Relaxed structures: Fm-3m Mg2Sn(111) on R-3m Bi2GeTe4(0001)

7 cells of Mg2Sn(111) on 9 of Bi2GeTe4(0001), with [3-1-2] along [1-210]; the film is strained by +3.1% and +3.1% in the plane and −1.3% along its normal. The learned potential PET-MAD placed the film on the substrate, for up to three pairs of terminations. DFT then relaxed up to 6 Å on each side of the interface, with the rest of the substrate held and the rest of the film rigid, and the same atoms of each slab alone.

The interface (36 Bi, 18 Ge, 84 Mg, 42 Sn and 72 Te atoms), relaxed in r2SCAN+rVV10:
252
Lattice="12.9978 0 0 -6.4989 11.2564 0 0 0 64" pbc="T T F"
Te 2.169 1.252 7.721
Te 6.502 1.252 7.721
Te 10.834 1.252 7.721
Te 0.003 5.005 7.721
Te 4.336 5.005 7.721
Te 8.668 5.005 7.721
Te -2.163 8.757 7.721
Te 2.169 8.757 7.721
Te 6.502 8.757 7.721
Bi 0.006 0.002 9.464
Bi 4.338 0.002 9.464
Bi 8.671 0.002 9.464
Bi -2.161 3.754 9.464
Bi 2.172 3.754 9.464
Bi 6.504 3.754 9.464
Bi -4.327 7.506 9.464
Bi 0.006 7.506 9.464
Bi 4.338 7.506 9.464
Te 0.002 2.503 11.572
Te 4.335 2.503 11.572
Te 8.667 2.503 11.572
Te -2.164 6.255 11.572
Te 2.168 6.255 11.572
Te 6.501 6.255 11.572
Te -4.331 10.007 11.572
Te 0.002 10.007 11.572
Te 4.335 10.007 11.572
Ge 2.166 1.251 13.208
Ge 6.499 1.251 13.208
Ge 10.831 1.251 13.208
Ge 0 5.003 13.208
Ge 4.333 5.003 13.208
Ge 8.665 5.003 13.208
Ge -2.166 8.755 13.208
Ge 2.166 8.755 13.208
Ge 6.499 8.755 13.208
Te 0 0 14.855
Te 4.333 0 14.855
Te 8.665 0 14.855
Te -2.166 3.752 14.855
Te 2.166 3.752 14.855
Te 6.499 3.752 14.855
Te -4.333 7.504 14.855
Te 0 7.504 14.855
Te 4.333 7.504 14.855
Bi 0 2.501 16.948
Bi 4.333 2.501 16.948
Bi 8.665 2.501 16.948
Bi -2.166 6.254 16.948
Bi 2.166 6.254 16.948
Bi 6.499 6.254 16.948
Bi -4.333 10.006 16.948
Bi 0 10.006 16.948
Bi 4.333 10.006 16.948
Te 2.166 1.251 18.694
Te 6.499 1.251 18.694
Te 10.831 1.251 18.694
Te 0 5.003 18.694
Te 4.333 5.003 18.694
Te 8.665 5.003 18.694
Te -2.166 8.755 18.694
Te 2.166 8.755 18.694
Te 6.499 8.755 18.694
Te 0 0 21.815
Te 4.333 0 21.815
Te 8.665 0 21.815
Te -2.166 3.752 21.815
Te 2.166 3.752 21.815
Te 6.499 3.752 21.815
Te -4.333 7.504 21.815
Te 0 7.504 21.815
Te 4.333 7.504 21.815
Bi 0 2.501 23.561
Bi 4.333 2.501 23.561
Bi 8.665 2.501 23.561
Bi -2.166 6.254 23.561
Bi 2.166 6.254 23.561
Bi 6.499 6.254 23.561
Bi -4.333 10.006 23.561
Bi 0 10.006 23.561
Bi 4.333 10.006 23.561
Te 2.166 1.251 25.654
Te 6.499 1.251 25.654
Te 10.831 1.251 25.654
Te 0 5.003 25.654
Te 4.333 5.003 25.654
Te 8.665 5.003 25.654
Te -2.166 8.755 25.654
Te 2.166 8.755 25.654
Te 6.499 8.755 25.654
Ge 0 0 27.301
Ge 4.333 0 27.301
Ge 8.665 0 27.301
Ge -2.166 3.752 27.301
Ge 2.166 3.752 27.301
Ge 6.499 3.752 27.301
Ge -4.333 7.504 27.301
Ge 0 7.504 27.301
Ge 4.333 7.504 27.301
Te 0.019 2.542 28.961
Te 4.358 2.495 28.973
Te 8.676 2.46 28.96
Te 6.49 6.247 28.954
Te -2.221 6.257 28.965
Te 2.157 6.263 28.954
Te -4.339 10.042 28.979
Te -0.031 9.982 28.98
Te 4.34 10.006 28.955
Bi 2.156 1.176 31.015
Bi 10.82 1.219 31.012
Bi 6.421 1.292 31.016
Bi 0.031 5.029 31.014
Bi 4.276 5.019 31.02
Bi 8.631 5.025 31.017
Bi 6.507 8.696 31.021
Bi -2.106 8.79 31.019
Bi 2.196 8.796 31.021
Te -2.167 3.754 32.711
Te 6.438 3.719 32.832
Te 2.129 3.823 32.837
Te 8.618 7.437 32.848
Te 4.332 7.503 32.798
Te 0.002 7.565 32.837
Te -6.453 11.224 32.821
Te -2.174 11.255 32.835
Te 2.233 11.253 32.834
Mg 6.101 2.154 35.439
Mg -1.299 8.56 35.44
Mg 1.449 0.513 35.456
Mg 2.376 5.308 35.477
Mg 7.084 6.967 35.467
Mg 3.295 10.209 35.478
Mg 10.748 3.741 35.595
Sn 11.659 1.056 36.319
Sn 3.33 2.634 36.286
Sn 7.967 4.297 36.318
Sn -0.381 5.876 36.317
Sn 4.249 7.493 36.295
Sn -4.079 9.126 36.283
Sn 0.503 10.721 36.279
Mg 5.18 4.799 37.248
Mg 1.449 8.035 37.249
Mg 6.115 9.645 37.249
Mg 8.869 1.599 37.26
Mg 0.542 3.185 37.26
Mg -3.166 6.44 37.261
Mg -2.248 11.245 37.266
Mg 11.667 1.057 39.229
Mg 3.325 2.656 39.218
Mg 7.965 4.282 39.231
Mg -0.39 5.877 39.229
Mg 4.247 7.49 39.235
Mg -4.103 9.108 39.218
Mg 0.523 10.707 39.214
Sn 8.89 1.594 40.183
Sn 0.534 3.202 40.183
Sn 5.176 4.81 40.183
Sn -3.18 6.418 40.183
Sn 1.462 8.026 40.183
Sn 6.104 9.634 40.183
Sn -2.251 11.242 40.183
Mg 1.461 0.522 41.123
Mg 6.103 2.13 41.123
Mg 10.745 3.738 41.123
Mg 2.389 5.346 41.123
Mg 7.031 6.954 41.123
Mg -1.324 8.562 41.123
Mg 3.318 10.17 41.123
Mg 8.89 1.594 43.083
Mg 0.534 3.202 43.083
Mg 5.176 4.81 43.083
Mg -3.18 6.418 43.083
Mg 1.462 8.026 43.083
Mg 6.105 9.634 43.083
Mg -2.251 11.242 43.083
Sn 1.462 0.522 44.022
Sn 6.104 2.13 44.022
Sn 10.746 3.738 44.022
Sn 2.391 5.346 44.022
Sn 7.033 6.954 44.022
Sn -1.323 8.562 44.022
Sn 3.319 10.17 44.022
Mg 11.674 1.058 44.962
Mg 3.318 2.666 44.962
Mg 7.96 4.274 44.962
Mg -0.396 5.882 44.962
Mg 4.246 7.49 44.962
Mg -4.109 9.098 44.962
Mg 0.533 10.706 44.962
Mg 1.462 0.522 46.922
Mg 6.105 2.13 46.922
Mg 10.747 3.738 46.922
Mg 2.391 5.346 46.922
Mg 7.033 6.954 46.922
Mg -1.323 8.562 46.922
Mg 3.319 10.17 46.922
Sn 11.675 1.058 47.861
Sn 3.319 2.666 47.861
Sn 7.961 4.274 47.861
Sn -0.395 5.882 47.861
Sn 4.248 7.49 47.861
Sn -4.108 9.098 47.861
Sn 0.534 10.706 47.861
Mg 8.888 1.594 48.801
Mg 0.533 3.202 48.801
Mg 5.175 4.81 48.801
Mg -3.181 6.418 48.801
Mg 1.461 8.026 48.801
Mg 6.103 9.634 48.801
Mg -2.253 11.242 48.801
Mg 11.675 1.058 50.761
Mg 3.319 2.666 50.761
Mg 7.961 4.274 50.761
Mg -0.394 5.882 50.761
Mg 4.248 7.49 50.761
Mg -4.108 9.098 50.761
Mg 0.534 10.706 50.761
Sn 8.89 1.594 51.7
Sn 0.534 3.202 51.7
Sn 5.176 4.81 51.7
Sn -3.18 6.418 51.7
Sn 1.462 8.026 51.7
Sn 6.104 9.634 51.7
Sn -2.251 11.242 51.7
Mg 1.464 0.523 52.681
Mg 6.105 2.132 52.681
Mg 10.748 3.74 52.681
Mg 2.392 5.348 52.681
Mg 7.034 6.956 52.681
Mg -1.322 8.564 52.681
Mg 3.32 10.172 52.681
Mg 8.892 1.595 54.58
Mg 0.536 3.203 54.58
Mg 5.178 4.811 54.58
Mg -3.177 6.419 54.58
Mg 1.465 8.027 54.58
Mg 6.107 9.635 54.58
Mg -2.249 11.243 54.58
Sn 1.462 0.518 55.645
Sn 6.104 2.126 55.645
Sn 10.746 3.734 55.645
Sn 2.39 5.342 55.645
Sn 7.032 6.95 55.645
Sn -1.323 8.558 55.645
Sn 3.319 10.166 55.645
Mg 11.675 1.057 56.217
Mg 3.319 2.666 56.217
Mg 7.961 4.274 56.217
Mg -0.395 5.882 56.217
Mg 4.247 7.49 56.217
Mg -4.108 9.098 56.217
Mg 0.534 10.706 56.217

The strained slab of Fm-3m Mg2Sn(111) alone (84 Mg and 42 Sn atoms), relaxed in r2SCAN+rVV10:
126
Lattice="12.9978 0 0 -6.4989 11.2564 0 0 0 33.6" pbc="T T F"
Mg 1.45 0.521 6.53
Mg 6.091 2.13 6.529
Mg 10.733 3.738 6.532
Mg 2.379 5.348 6.531
Mg 7.019 6.953 6.53
Mg -1.334 8.562 6.529
Mg 3.308 10.169 6.53
Sn 11.66 1.056 7.097
Sn 3.304 2.665 7.097
Sn 7.946 4.272 7.097
Sn -0.409 5.881 7.097
Sn 4.233 7.489 7.097
Sn -4.123 9.097 7.097
Sn 0.519 10.705 7.097
Mg 8.879 1.59 8.159
Mg 0.524 3.199 8.159
Mg 5.166 4.807 8.159
Mg -3.191 6.415 8.159
Mg 1.452 8.023 8.159
Mg 6.093 9.631 8.159
Mg -2.262 11.239 8.159
Mg 11.666 1.059 10.054
Mg 3.311 2.667 10.054
Mg 7.953 4.275 10.053
Mg -0.403 5.883 10.054
Mg 4.239 7.491 10.053
Mg -4.117 9.099 10.054
Mg 0.525 10.707 10.054
Sn 8.878 1.595 11.037
Sn 0.522 3.203 11.037
Sn 5.164 4.811 11.037
Sn -3.192 6.419 11.037
Sn 1.45 8.027 11.037
Sn 6.092 9.635 11.037
Sn -2.263 11.243 11.037
Mg 1.449 0.523 11.977
Mg 6.091 2.131 11.977
Mg 10.733 3.739 11.977
Mg 2.377 5.347 11.977
Mg 7.019 6.955 11.977
Mg -1.336 8.563 11.977
Mg 3.306 10.171 11.977
Mg 8.878 1.594 13.937
Mg 0.522 3.202 13.937
Mg 5.164 4.811 13.937
Mg -3.192 6.418 13.937
Mg 1.45 8.027 13.937
Mg 6.093 9.635 13.937
Mg -2.263 11.243 13.937
Sn 1.45 0.523 14.876
Sn 6.092 2.131 14.876
Sn 10.734 3.739 14.876
Sn 2.379 5.347 14.876
Sn 7.021 6.955 14.876
Sn -1.335 8.563 14.876
Sn 3.307 10.171 14.876
Mg 11.661 1.059 15.816
Mg 3.306 2.667 15.816
Mg 7.948 4.275 15.816
Mg -0.408 5.883 15.816
Mg 4.234 7.491 15.816
Mg -4.122 9.099 15.816
Mg 0.52 10.707 15.816
Mg 1.45 0.522 17.776
Mg 6.092 2.13 17.776
Mg 10.735 3.738 17.776
Mg 2.379 5.346 17.776
Mg 7.021 6.955 17.776
Mg -1.335 8.563 17.776
Mg 3.307 10.171 17.776
Sn 11.663 1.059 18.715
Sn 3.307 2.667 18.715
Sn 7.949 4.275 18.715
Sn -0.407 5.883 18.715
Sn 4.235 7.491 18.715
Sn -4.12 9.099 18.715
Sn 0.522 10.707 18.715
Mg 8.876 1.595 19.655
Mg 0.52 3.203 19.655
Mg 5.163 4.811 19.655
Mg -3.193 6.419 19.655
Mg 1.449 8.027 19.655
Mg 6.091 9.635 19.655
Mg -2.265 11.243 19.655
Mg 11.663 1.058 21.615
Mg 3.307 2.666 21.615
Mg 7.949 4.274 21.615
Mg -0.406 5.883 21.615
Mg 4.236 7.491 21.615
Mg -4.12 9.099 21.615
Mg 0.522 10.707 21.615
Sn 8.878 1.595 22.555
Sn 0.522 3.203 22.555
Sn 5.164 4.811 22.555
Sn -3.192 6.419 22.555
Sn 1.45 8.027 22.555
Sn 6.092 9.635 22.555
Sn -2.263 11.243 22.555
Mg 1.451 0.524 23.535
Mg 6.093 2.132 23.535
Mg 10.736 3.74 23.535
Mg 2.38 5.348 23.535
Mg 7.022 6.956 23.535
Mg -1.334 8.565 23.535
Mg 3.308 10.172 23.535
Mg 8.88 1.595 25.433
Mg 0.524 3.204 25.433
Mg 5.166 4.812 25.433
Mg -3.189 6.42 25.433
Mg 1.453 8.028 25.433
Mg 6.095 9.636 25.433
Mg -2.261 11.244 25.433
Sn 1.45 0.519 26.499
Sn 6.092 2.127 26.499
Sn 10.734 3.735 26.499
Sn 2.378 5.343 26.499
Sn 7.02 6.951 26.499
Sn -1.335 8.559 26.499
Sn 3.307 10.167 26.499
Mg 11.663 1.058 27.071
Mg 3.307 2.666 27.071
Mg 7.949 4.274 27.071
Mg -0.407 5.882 27.071
Mg 4.235 7.49 27.071
Mg -4.12 9.098 27.071
Mg 0.522 10.707 27.071
